Relaxed structures: Im-3m Na(110) on I4/mcm Cr5B3(101)

12 cells of Na(110) on 5 of Cr5B3(101), with [1-15] along [10-1]; the film is strained by +4.3% and −2.1% in the plane and −1.6% along its normal. The learned potential PET-MAD placed the film on the substrate, for up to three pairs of terminations. DFT then relaxed up to 6 Å on each side of the interface, with the rest of the substrate held and the rest of the film rigid, and the same atoms of each slab alone.

The interface (B75Cr125Na48), relaxed in r2SCAN+rVV10:
248
Lattice="0 11.2228 0 -13.5109 5.6114 0 0 0 35.84" pbc="T T F"
Cr -3.66 2.648 7.04
Cr -11.767 8.259 7.04
Cr -6.362 8.259 7.04
Cr -0.958 8.259 7.04
Cr -9.065 13.871 7.04
B -10.163 4.439 7.13
B -4.759 4.439 7.13
B -12.865 10.051 7.13
B -7.461 10.05 7.13
B -2.057 10.05 7.13
Cr -6.226 2.998 7.742
Cr -0.822 2.998 7.742
Cr -8.155 4.586 7.737
Cr -2.75 4.586 7.737
Cr -8.929 8.609 7.742
Cr -3.524 8.609 7.742
Cr -10.857 10.197 7.737
Cr -5.452 10.198 7.737
Cr -0.048 10.197 7.737
Cr -11.631 14.221 7.742
Cr -1.748 0.844 7.921
Cr -9.855 6.455 7.921
Cr -4.45 6.455 7.921
Cr -12.557 12.067 7.921
Cr -7.153 12.067 7.921
B -11.485 5.104 8.013
B -6.081 5.104 8.013
B -0.676 5.104 8.013
B -8.783 10.715 8.013
B -3.378 10.715 8.013
Cr -12.589 6.929 8.55
Cr -7.184 6.929 8.55
Cr -1.78 6.929 8.55
Cr -9.886 12.541 8.55
Cr -4.482 12.541 8.55
B -2.674 2.587 8.92
B -10.78 8.198 8.92
B -5.376 8.198 8.92
B -13.483 13.81 8.92
B -8.078 13.81 8.92
Cr -4.482 3.935 9.228
Cr -12.589 9.547 9.228
Cr -7.184 9.547 9.228
Cr -1.78 9.546 9.228
Cr -9.886 15.158 9.228
B -8.721 5.728 9.497
B -3.316 5.728 9.497
B -11.423 11.34 9.497
B -6.019 11.34 9.497
B -0.614 11.34 9.497
Cr -7.148 4.347 9.907
Cr -1.744 4.347 9.907
Cr -9.85 9.958 9.907
Cr -4.446 9.958 9.907
Cr -12.553 15.57 9.907
Cr -10.804 6.028 10.021
Cr -5.4 6.028 10.021
Cr -13.507 11.639 10.021
Cr -8.102 11.639 10.021
Cr -2.698 11.639 10.021
Cr -0.913 2.138 10.195
Cr -9.02 7.749 10.195
Cr -3.616 7.749 10.195
Cr -11.722 13.361 10.195
Cr -6.318 13.361 10.195
B -12.863 6.338 10.604
B -7.459 6.338 10.604
B -2.054 6.338 10.604
B -10.161 11.95 10.604
B -4.757 11.95 10.604
Cr -3.626 2.539 10.921
Cr -11.732 8.15 10.921
Cr -6.328 8.15 10.921
Cr -0.924 8.151 10.921
Cr -9.03 13.762 10.921
B -5.404 3.88 11.24
B 0.001 3.88 11.24
B -8.106 9.491 11.24
B -2.701 9.491 11.24
B -10.808 15.103 11.24
Cr -9.027 5.211 11.556
Cr -3.623 5.211 11.556
Cr -11.729 10.822 11.556
Cr -6.325 10.822 11.556
Cr -0.921 10.822 11.556
B -2.064 1.401 11.858
B -10.171 7.012 11.858
B -4.766 7.012 11.858
B -12.873 12.623 11.858
B -7.469 12.623 11.858
Cr -11.735 5.612 12.298
Cr -6.331 5.612 12.298
Cr -0.926 5.612 12.298
Cr -9.033 11.223 12.298
Cr -3.629 11.223 12.298
Cr 0 1.708 12.417
Cr -8.107 7.319 12.417
Cr -2.702 7.319 12.417
Cr -10.809 12.931 12.417
Cr -5.404 12.931 12.417
Cr -7.18 3.415 12.536
Cr -1.776 3.415 12.536
Cr -9.882 9.027 12.536
Cr -4.478 9.027 12.536
Cr -12.585 14.638 12.536
B -3.34 2.015 12.976
B -11.447 7.626 12.976
B -6.042 7.626 12.976
B -0.638 7.626 12.976
B -8.744 13.238 12.976
Cr -4.481 3.824 13.29
Cr -12.589 9.438 13.283
Cr -7.18 9.437 13.285
Cr -1.779 9.437 13.286
Cr -9.884 15.049 13.285
B -8.101 5.165 13.612
B -2.7 5.165 13.611
B -10.804 10.778 13.605
B -5.399 10.779 13.611
B -13.508 16.389 13.608
Cr -1.777 0.885 13.926
Cr -9.883 6.494 13.923
Cr -4.478 6.494 13.926
Cr -12.586 12.107 13.923
Cr -7.18 12.108 13.925
B -6.039 2.703 14.221
B -0.639 2.702 14.216
B -8.739 8.313 14.21
B -3.339 8.315 14.214
B -11.444 13.925 14.211
Cr -12.586 6.91 14.668
Cr -7.178 6.913 14.673
Cr -1.777 6.912 14.673
Cr -9.88 12.524 14.669
Cr -4.477 12.528 14.677
Cr -2.702 3.026 14.799
Cr -10.805 8.64 14.778
Cr -5.404 8.634 14.796
Cr 0.001 8.642 14.784
Cr -8.104 14.248 14.795
Cr -0.94 4.7 14.944
Cr -9.04 10.31 14.935
Cr -3.643 10.313 14.943
Cr -11.748 15.92 14.94
Cr -6.342 4.699 14.951
B -12.892 8.94 15.332
B -7.485 8.937 15.345
B -2.087 8.945 15.342
B -10.187 14.55 15.34
B -4.783 3.33 15.356
Cr -11.731 10.704 15.645
Cr -9.028 5.092 15.658
Cr -3.621 5.092 15.662
Cr -6.326 10.7 15.655
Cr -0.921 10.706 15.657
B -10.832 6.435 15.972
B -5.432 6.439 15.979
B -0.023 6.435 15.98
B -8.123 12.053 15.976
B -2.728 12.053 15.975
Cr -9.079 7.791 16.235
Cr -3.675 7.796 16.247
Cr -11.778 13.4 16.24
Cr -0.963 2.182 16.256
Cr -6.375 13.409 16.258
B -7.444 3.956 16.785
B -2.023 3.953 16.795
B -10.139 9.557 16.761
B -4.731 9.564 16.776
B -12.844 15.167 16.777
Cr -11.778 8.221 16.917
Cr -0.97 8.223 16.925
Cr -9.084 13.834 16.948
Cr -3.667 2.609 16.968
Cr -6.383 8.218 16.963
Cr -12.618 5.999 17.215
Cr -7.237 6.009 17.211
Cr -1.808 6.004 17.237
Cr -13.438 9.895 17.22
Cr -8.074 9.889 17.227
Cr -2.643 9.893 17.249
Cr -9.929 11.617 17.174
Cr -4.531 11.618 17.205
Cr -10.776 15.5 17.217
Cr -5.364 4.276 17.253
B -3.311 4.596 17.75
B -11.398 10.201 17.735
B -6.011 10.188 17.747
B -8.729 4.59 17.762
B -0.597 10.194 17.756
Cr -1.619 0.799 17.866
Cr -9.736 6.389 17.884
Cr -4.32 6.407 17.878
Cr -12.415 11.998 17.882
Cr -7.011 11.98 17.888
B -13.447 7.727 18.089
B -2.658 7.726 18.057
B -8.122 7.763 18.071
B -10.785 13.345 18.07
B -5.383 13.361 18.089
Na -7.407 3.118 19.603
Na -1.423 3.778 19.649
Na -4.364 8.987 19.593
Na -11.123 8.461 19.794
Na -0.775 7.992 19.899
Na -7.429 9.649 20.053
Na -10.008 11.722 20.055
Na -3.994 12.284 20.078
Na -10.579 15.217 20.094
Na -4.52 4.562 20.209
Na -13.401 5.833 20.195
Na -7.479 6.377 20.172
Na -12.287 10.558 22.8
Na -6.504 11.747 22.817
Na -2.182 6.173 22.909
Na -0.871 2.022 23.036
Na -10.879 6.168 22.98
Na -5.469 7.622 22.983
Na -2.948 10.287 22.964
Na -8.935 9.023 23.124
Na -13.092 14.542 23.146
Na -7.545 4.635 23.157
Na -9.775 13.175 23.2
Na -4.215 3.212 23.281
Na -1.428 4.038 25.967
Na -4.806 5.44 25.967
Na -8.183 6.843 25.967
Na -11.561 8.246 25.967
Na -2.554 8.246 25.967
Na -5.931 9.649 25.967
Na -9.309 11.052 25.967
Na -0.302 11.052 25.967
Na -12.687 12.455 25.967
Na -3.68 12.455 25.967
Na -7.057 13.858 25.967
Na -10.435 15.26 25.967
Na -0.865 1.937 28.875
Na -4.242 3.34 28.875
Na -7.62 4.743 28.875
Na -10.998 6.146 28.875
Na -1.99 6.146 28.875
Na -5.368 7.549 28.875
Na -8.746 8.952 28.875
Na -12.124 10.354 28.875
Na -3.116 10.354 28.875
Na -6.494 11.757 28.875
Na -9.872 13.16 28.875
Na -13.25 14.563 28.875

The strained slab of Im-3m Na(110) alone (Na48), relaxed in r2SCAN+rVV10:
48
Lattice="0 11.2228 0 -13.5109 5.6114 0 0 0 22.4" pbc="T T F"
Na -1.375 3.974 6.871
Na -4.728 5.429 6.88
Na -8.129 6.765 6.872
Na -11.49 8.234 6.872
Na -2.542 8.262 6.887
Na -5.947 9.641 6.879
Na -9.299 11.086 6.891
Na -0.273 11.068 6.862
Na -12.697 12.436 6.884
Na -3.672 12.446 6.867
Na -7.037 13.885 6.871
Na -10.436 15.23 6.873
Na -0.859 1.914 9.733
Na -4.239 3.318 9.732
Na -7.618 4.715 9.742
Na -10.995 6.122 9.723
Na -1.981 6.126 9.709
Na -5.356 7.525 9.724
Na -8.728 8.912 9.705
Na -12.11 10.323 9.718
Na -3.162 10.356 9.732
Na -6.542 11.758 9.72
Na -9.919 13.158 9.739
Na -13.299 14.566 9.718
Na -1.45 4.023 12.63
Na -4.828 5.426 12.63
Na -8.206 6.829 12.63
Na -11.583 8.232 12.63
Na -2.576 8.232 12.63
Na -5.954 9.634 12.63
Na -9.332 11.037 12.63
Na -0.324 11.037 12.63
Na -12.709 12.44 12.63
Na -3.702 12.44 12.63
Na -7.08 13.843 12.63
Na -10.457 15.246 12.63
Na -0.887 1.923 15.538
Na -4.265 3.326 15.538
Na -7.642 4.729 15.538
Na -11.02 6.131 15.538
Na -2.013 6.131 15.538
Na -5.391 7.534 15.538
Na -8.768 8.937 15.538
Na -12.146 10.34 15.538
Na -3.139 10.34 15.538
Na -6.516 11.743 15.538
Na -9.894 13.146 15.538
Na -13.272 14.549 15.538

The interface (B75Cr125Na48), relaxed in r2SCAN+rVV10:
248
Lattice="0 11.2228 0 -13.5109 5.6114 0 0 0 35.84" pbc="T T F"
Cr -12.511 7.034 6.921
Cr -7.106 7.034 6.921
Cr -1.702 7.034 6.921
Cr -9.809 12.646 6.921
Cr -4.404 12.646 6.921
B -2.696 2.552 7.26
B -10.803 8.163 7.26
B -5.399 8.163 7.26
B -13.505 13.775 7.26
B -8.101 13.775 7.26
Cr -4.35 3.882 7.516
Cr -12.456 9.494 7.516
Cr -7.052 9.494 7.516
Cr -1.648 9.494 7.516
Cr -9.754 15.105 7.516
B -8.711 5.748 7.639
B -3.306 5.748 7.639
B -11.413 11.359 7.639
B -6.008 11.359 7.639
B -0.604 11.359 7.639
Cr -7.212 4.319 8.136
Cr -1.808 4.319 8.136
Cr -10.805 6.105 8.104
Cr -5.401 6.105 8.104
Cr -9.915 9.931 8.136
Cr -4.51 9.931 8.136
Cr -13.508 11.716 8.104
Cr -8.103 11.716 8.104
Cr -2.699 11.716 8.104
Cr -12.617 15.542 8.136
Cr -0.9 2.149 8.372
Cr -9.007 7.761 8.372
Cr -3.603 7.761 8.372
Cr -11.709 13.372 8.372
Cr -6.305 13.372 8.372
B -12.859 6.333 8.802
B -7.455 6.333 8.802
B -2.05 6.333 8.802
B -10.157 11.944 8.802
B -4.753 11.944 8.802
Cr -3.665 2.607 9.18
Cr -11.772 8.218 9.18
Cr -6.367 8.218 9.18
Cr -0.963 8.218 9.18
Cr -9.07 13.83 9.18
B -5.428 3.925 9.411
B -0.024 3.925 9.411
B -8.13 9.537 9.411
B -2.726 9.537 9.411
B -10.832 15.148 9.411
Cr -9.025 5.234 9.746
Cr -3.621 5.234 9.746
Cr -11.727 10.845 9.746
Cr -6.323 10.846 9.746
Cr -0.919 10.846 9.746
B -2.075 1.406 10.03
B -10.181 7.018 10.03
B -4.777 7.018 10.03
B -12.883 12.629 10.03
B -7.479 12.629 10.03
Cr -11.732 5.626 10.463
Cr -6.327 5.625 10.463
Cr -0.923 5.625 10.463
Cr -9.03 11.237 10.463
Cr -3.625 11.237 10.463
Cr -0.008 1.718 10.614
Cr -8.115 7.329 10.614
Cr -2.711 7.329 10.614
Cr -10.817 12.941 10.614
Cr -5.413 12.941 10.614
Cr -7.185 3.427 10.728
Cr -1.781 3.427 10.728
Cr -9.887 9.038 10.728
Cr -4.483 9.038 10.728
Cr -12.59 14.65 10.728
B -3.341 2.018 11.176
B -11.447 7.629 11.176
B -6.043 7.629 11.176
B -0.639 7.629 11.176
B -8.745 13.241 11.176
Cr -4.482 3.845 11.472
Cr -12.588 9.456 11.472
Cr -7.184 9.456 11.472
Cr -1.78 9.456 11.472
Cr -9.886 15.068 11.472
B -8.101 5.173 11.779
B -2.696 5.173 11.779
B -10.803 10.785 11.779
B -5.398 10.785 11.779
B -13.505 16.396 11.779
Cr -1.776 0.893 12.104
Cr -9.882 6.504 12.104
Cr -4.478 6.504 12.104
Cr -12.585 12.115 12.104
Cr -7.18 12.115 12.104
B -6.042 2.702 12.408
B -0.638 2.702 12.408
B -8.744 8.313 12.408
B -3.34 8.313 12.408
B -11.447 13.925 12.408
Cr -12.585 6.913 12.848
Cr -7.18 6.913 12.848
Cr -1.776 6.913 12.848
Cr -9.882 12.524 12.848
Cr -4.478 12.524 12.848
Cr -2.702 3.009 12.967
Cr -10.809 8.62 12.967
Cr -5.404 8.62 12.967
Cr 0 8.62 12.967
Cr -8.107 14.232 12.967
Cr -6.326 4.719 13.087
Cr -0.923 4.719 13.09
Cr -9.028 10.332 13.083
Cr -3.624 10.332 13.087
Cr -11.732 15.941 13.09
B -4.773 3.317 13.536
B -12.882 8.931 13.536
B -7.475 8.931 13.529
B -2.069 8.931 13.538
B -10.177 14.542 13.538
Cr -9.026 5.103 13.837
Cr -3.619 5.104 13.835
Cr -11.73 10.716 13.836
Cr -6.322 10.718 13.837
Cr -0.919 10.717 13.84
B -10.802 6.458 14.145
B -13.504 12.073 14.149
B -5.39 6.458 14.152
B -8.093 12.073 14.154
B -2.691 12.072 14.159
Cr -0.927 2.192 14.469
Cr -9.036 7.801 14.452
Cr -3.625 7.805 14.471
Cr -11.736 13.414 14.464
Cr -6.331 13.412 14.468
B -7.46 3.992 14.797
B -2.057 3.993 14.797
B -10.162 9.603 14.79
B -4.754 9.607 14.799
B -12.866 15.216 14.801
Cr -3.632 2.578 15.205
Cr -11.733 8.192 15.197
Cr -6.322 8.193 15.185
Cr -0.925 8.19 15.208
Cr -9.031 13.803 15.202
Cr -5.404 4.323 15.368
Cr -13.508 9.928 15.383
Cr -8.102 9.931 15.356
Cr -2.697 9.934 15.377
Cr -10.806 15.536 15.381
Cr -12.563 6.011 15.476
Cr -7.157 6.011 15.461
Cr -1.756 6.012 15.476
Cr -9.86 11.619 15.457
Cr -4.457 11.621 15.479
B -8.694 4.617 15.909
B -3.297 4.616 15.905
B -11.4 10.223 15.907
B -5.999 10.229 15.905
B -0.59 10.233 15.914
Cr -1.777 0.813 16.226
Cr -9.88 6.41 16.188
Cr -4.468 6.413 16.208
Cr -12.581 12.028 16.193
Cr -7.185 12.023 16.224
B -0.001 2.196 16.513
B -8.1 7.799 16.465
B -2.713 7.793 16.524
B -10.801 13.422 16.506
B -5.424 13.4 16.515
Cr -7.191 3.476 16.821
Cr -1.789 3.487 16.818
Cr -9.891 9.045 16.808
Cr -4.506 9.078 16.825
Cr -12.595 14.694 16.828
Cr -7.163 9.519 17.439
B -8.846 10.794 17.426
Cr -4.468 3.917 17.451
B -11.532 5.188 17.496
B -6.154 5.191 17.5
B -0.709 5.197 17.512
Cr -12.535 9.542 17.483
Cr -1.748 9.542 17.457
B -3.436 10.81 17.491
Cr -9.82 15.162 17.476
Cr -0.057 0.252 17.636
Cr -3.563 1.721 17.615
Cr -2.753 5.809 17.648
Cr -8.182 5.916 17.608
Cr -11.605 7.347 17.568
Cr -6.195 7.348 17.567
Cr -0.857 7.329 17.621
Cr -10.877 11.473 17.602
Cr -8.934 12.926 17.61
Cr -5.489 11.442 17.652
B -12.86 11.538 18.245
B -10.193 5.88 18.272
B -4.807 5.865 18.276
B -7.533 11.411 18.3
B -2.083 11.484 18.29
Na -1.07 2.49 19.569
Na -3.548 7.951 19.568
Na -6.65 13.497 19.696
Na -11.415 13.655 19.653
Na -9.791 9.897 19.822
Na -0.613 9.813 20.212
Na -6.607 8.909 20.259
Na -3.806 11.401 20.312
Na -4.022 4.338 20.367
Na -8.415 5.101 20.355
Na -0.675 5.796 20.384
Na -11.502 6.778 20.458
Na -9.961 12.14 22.923
Na -5.55 6.45 23.035
Na -12.268 9.349 23.067
Na -0.876 0.82 23.16
Na -8.924 7.834 23.194
Na -3.243 9.184 23.207
Na -6.61 10.723 23.228
Na -4.255 2.167 23.259
Na -11.019 4.794 23.261
Na -13.4 13.424 23.281
Na -7.542 3.523 23.351
Na -2.167 4.992 23.418
Na -1.522 2.895 26.139
Na -4.9 4.298 26.139
Na -8.278 5.701 26.139
Na -11.655 7.104 26.139
Na -2.648 7.104 26.139
Na -6.026 8.507 26.139
Na -9.404 9.909 26.139
Na -0.396 9.909 26.139
Na -12.781 11.312 26.139
Na -3.774 11.312 26.139
Na -7.152 12.715 26.139
Na -10.53 14.118 26.139
Na -0.959 0.795 29.046
Na -4.337 2.198 29.046
Na -7.715 3.601 29.046
Na -11.092 5.003 29.046
Na -2.085 5.003 29.046
Na -5.463 6.406 29.046
Na -8.84 7.809 29.046
Na -12.218 9.212 29.046
Na -3.211 9.212 29.046
Na -6.589 10.615 29.046
Na -9.966 12.018 29.046
Na -13.344 13.421 29.046

The interface (B75Cr125Na48), relaxed in r2SCAN+rVV10:
248
Lattice="0 11.2228 0 -13.5109 5.6114 0 0 0 35.84" pbc="T T F"
B -2.597 2.636 7.033
B -10.704 8.248 7.033
B -5.299 8.248 7.033
B -13.406 13.859 7.033
B -8.001 13.859 7.033
Cr -4.307 3.908 7.196
Cr -12.414 9.519 7.196
Cr -7.009 9.519 7.196
Cr -1.605 9.519 7.196
Cr -9.711 15.13 7.196
B -8.726 5.729 7.375
B -3.322 5.729 7.375
B -11.428 11.34 7.375
B -6.024 11.34 7.375
B -0.62 11.34 7.375
Cr -10.749 6.052 7.844
Cr -5.345 6.052 7.844
Cr -13.451 11.664 7.844
Cr -8.047 11.664 7.844
Cr -2.643 11.664 7.844
Cr -7.209 4.357 7.88
Cr -1.805 4.357 7.88
Cr -9.912 9.968 7.88
Cr -4.507 9.968 7.88
Cr -12.614 15.58 7.88
Cr -0.966 2.131 8.135
Cr -9.072 7.743 8.135
Cr -3.668 7.743 8.135
Cr -11.775 13.354 8.135
Cr -6.37 13.354 8.135
B -12.845 6.394 8.304
B -7.44 6.394 8.304
B -2.036 6.394 8.304
B -10.143 12.005 8.304
B -4.738 12.005 8.304
Cr -3.649 2.588 8.82
Cr -11.755 8.199 8.82
Cr -6.351 8.199 8.82
Cr -0.947 8.199 8.82
Cr -9.053 13.811 8.82
B -5.418 3.92 9.089
B -0.014 3.92 9.089
B -8.12 9.532 9.089
B -2.716 9.532 9.089
B -10.823 15.143 9.089
Cr -9.027 5.237 9.448
Cr -3.623 5.237 9.448
Cr -11.729 10.849 9.448
Cr -6.325 10.849 9.448
Cr -0.921 10.849 9.448
B -2.081 1.398 9.734
B -10.187 7.01 9.734
B -4.783 7.01 9.734
B -12.89 12.621 9.734
B -7.485 12.621 9.734
Cr -11.756 5.637 10.13
Cr -6.352 5.637 10.13
Cr -0.948 5.637 10.13
Cr -9.054 11.249 10.13
Cr -3.65 11.249 10.13
Cr -13.508 7.317 10.281
Cr -8.104 7.317 10.281
Cr -2.699 7.317 10.281
Cr -10.806 12.928 10.281
Cr -5.401 12.928 10.281
Cr -7.186 3.433 10.412
Cr -1.782 3.433 10.412
Cr -9.888 9.044 10.412
Cr -4.484 9.044 10.412
Cr -12.59 14.656 10.412
B -3.343 2.021 10.85
B -11.449 7.632 10.85
B -6.045 7.632 10.85
B -0.641 7.632 10.85
B -8.747 13.243 10.85
Cr -4.482 3.844 11.145
Cr -12.589 9.456 11.145
Cr -7.185 9.456 11.145
Cr -1.78 9.456 11.145
Cr -9.887 15.067 11.145
B -8.101 5.176 11.463
B -2.697 5.176 11.463
B -10.804 10.787 11.463
B -5.399 10.787 11.463
B -13.506 16.398 11.463
Cr -1.778 0.896 11.789
Cr -9.885 6.507 11.789
Cr -4.48 6.507 11.789
Cr -12.587 12.119 11.789
Cr -7.183 12.119 11.789
B -6.042 2.702 12.087
B -0.638 2.702 12.087
B -8.744 8.313 12.087
B -3.34 8.313 12.087
B -11.447 13.925 12.087
Cr -12.585 6.913 12.527
Cr -7.18 6.913 12.527
Cr -1.776 6.913 12.527
Cr -9.882 12.524 12.527
Cr -4.478 12.524 12.527
Cr -2.702 3.009 12.646
Cr -10.809 8.62 12.646
Cr -5.404 8.62 12.646
Cr 0 8.62 12.646
Cr -8.107 14.232 12.646
Cr -6.331 4.716 12.765
Cr -0.926 4.716 12.765
Cr -9.033 10.328 12.765
Cr -3.629 10.328 12.765
Cr -11.735 15.939 12.765
B -4.771 3.317 13.214
B -12.877 8.929 13.211
B -7.472 8.93 13.213
B -2.069 8.933 13.216
B -10.175 14.543 13.215
Cr -9.026 5.115 13.517
Cr -3.625 5.113 13.508
Cr -11.729 10.724 13.507
Cr -6.319 10.724 13.517
Cr -0.917 10.725 13.519
B -10.804 6.457 13.836
B -5.403 6.46 13.829
B -13.507 12.071 13.83
B -8.102 12.069 13.831
B -2.7 12.068 13.835
Cr -0.931 2.187 14.143
Cr -9.036 7.799 14.144
Cr -3.632 7.804 14.147
Cr -11.738 13.413 14.146
Cr -6.334 13.41 14.147
B -7.463 3.992 14.48
B -2.061 3.992 14.471
B -10.162 9.603 14.472
B -4.755 9.604 14.489
B -12.863 15.215 14.488
Cr -3.627 2.592 14.889
Cr -11.731 8.204 14.882
Cr -6.324 8.208 14.887
Cr -0.92 8.208 14.891
Cr -9.029 13.818 14.887
Cr -5.406 4.328 15.043
Cr -0.005 4.335 15.029
Cr -8.105 9.939 15.039
Cr -10.807 15.553 15.05
Cr -1.763 5.996 15.138
Cr -2.699 9.939 15.056
Cr -9.864 11.605 15.145
Cr -12.564 5.993 15.162
Cr -7.16 5.989 15.157
Cr -4.457 11.602 15.172
B -8.721 4.617 15.589
B -3.32 4.615 15.575
B -11.421 10.226 15.568
B -6.013 10.226 15.591
B -0.609 10.226 15.59
Cr -4.498 6.39 15.843
Cr -1.794 0.777 15.859
Cr -9.904 6.391 15.868
Cr -12.601 11.994 15.85
Cr -7.195 11.995 15.851
B -8.095 7.747 16.133
B -13.496 7.752 16.134
B -2.697 7.772 16.149
B -10.808 13.368 16.145
B -5.397 13.361 16.15
Cr -1.781 3.44 16.534
Cr -9.882 9.046 16.537
Cr -7.184 3.439 16.551
Cr -4.476 9.054 16.577
Cr -12.578 14.667 16.569
B -11.483 5.248 17.112
B -6.089 5.216 17.138
Cr -12.561 9.496 17.131
B -8.794 10.833 17.111
B -3.369 10.844 17.133
Cr -4.446 3.886 17.164
B -0.7 5.185 17.189
Cr -7.164 9.497 17.151
Cr -1.716 9.509 17.186
Cr -9.861 15.117 17.169
Cr -0.031 0.154 17.346
Cr -2.724 5.764 17.318
Cr -6.257 7.339 17.338
Cr -0.841 7.331 17.292
Cr -10.854 11.334 17.348
Cr -8.982 12.933 17.325
Cr -3.586 1.73 17.385
Cr -8.138 5.743 17.364
Cr -11.683 7.359 17.402
Cr -5.433 11.352 17.383
B -10.148 5.937 18.007
B -4.737 5.902 17.965
B -12.879 11.516 18.002
B -7.459 11.526 17.979
B -2.038 11.569 17.989
Cr -0.905 2.134 18.055
Cr -3.587 7.627 18.1
Cr -8.959 7.715 18.062
Cr -11.657 13.217 18.101
Cr -6.35 13.313 18.064
Na -11.997 15.788 19.639
Na -3.35 10.113 19.747
Na -2.669 4.251 19.774
Na -9.228 10.764 19.787
Na -6.345 5.452 19.91
Na -6.348 9.127 19.919
Na -8.772 14.43 19.919
Na -12.411 9.608 20.028
Na -0.823 7.439 20.108
Na -4.715 12.973 20.44
Na -0.961 0.803 20.59
Na -10.026 6.958 20.639
Na -3.699 6.97 22.252
Na -11.362 13.208 22.287
Na -7.737 12.211 22.909
Na -5.709 3.942 23.131
Na -0.434 5.163 23.136
Na -7.195 7.843 23.088
Na -1.046 9.407 23.147
Na -2.447 2.339 23.236
Na -9.249 4.839 23.225
Na -10.297 9.583 23.171
Na -4.553 10.597 23.173
Na -12.409 6.69 23.277
Na -2.96 4.457 25.991
Na -6.338 5.86 25.991
Na -9.716 7.263 25.991
Na -0.709 7.263 25.991
Na -13.094 8.665 25.991
Na -4.086 8.665 25.991
Na -7.464 10.068 25.991
Na -10.842 11.471 25.991
Na -1.835 11.471 25.991
Na -5.212 12.874 25.991
Na -8.59 14.277 25.991
Na -11.968 15.68 25.991
Na -2.397 2.357 28.898
Na -5.775 3.76 28.898
Na -9.153 5.162 28.898
Na -0.145 5.162 28.898
Na -12.53 6.565 28.898
Na -3.523 6.565 28.898
Na -6.901 7.968 28.898
Na -10.279 9.371 28.898
Na -1.271 9.371 28.898
Na -4.649 10.774 28.898
Na -8.027 12.177 28.898
Na -11.405 13.579 28.898
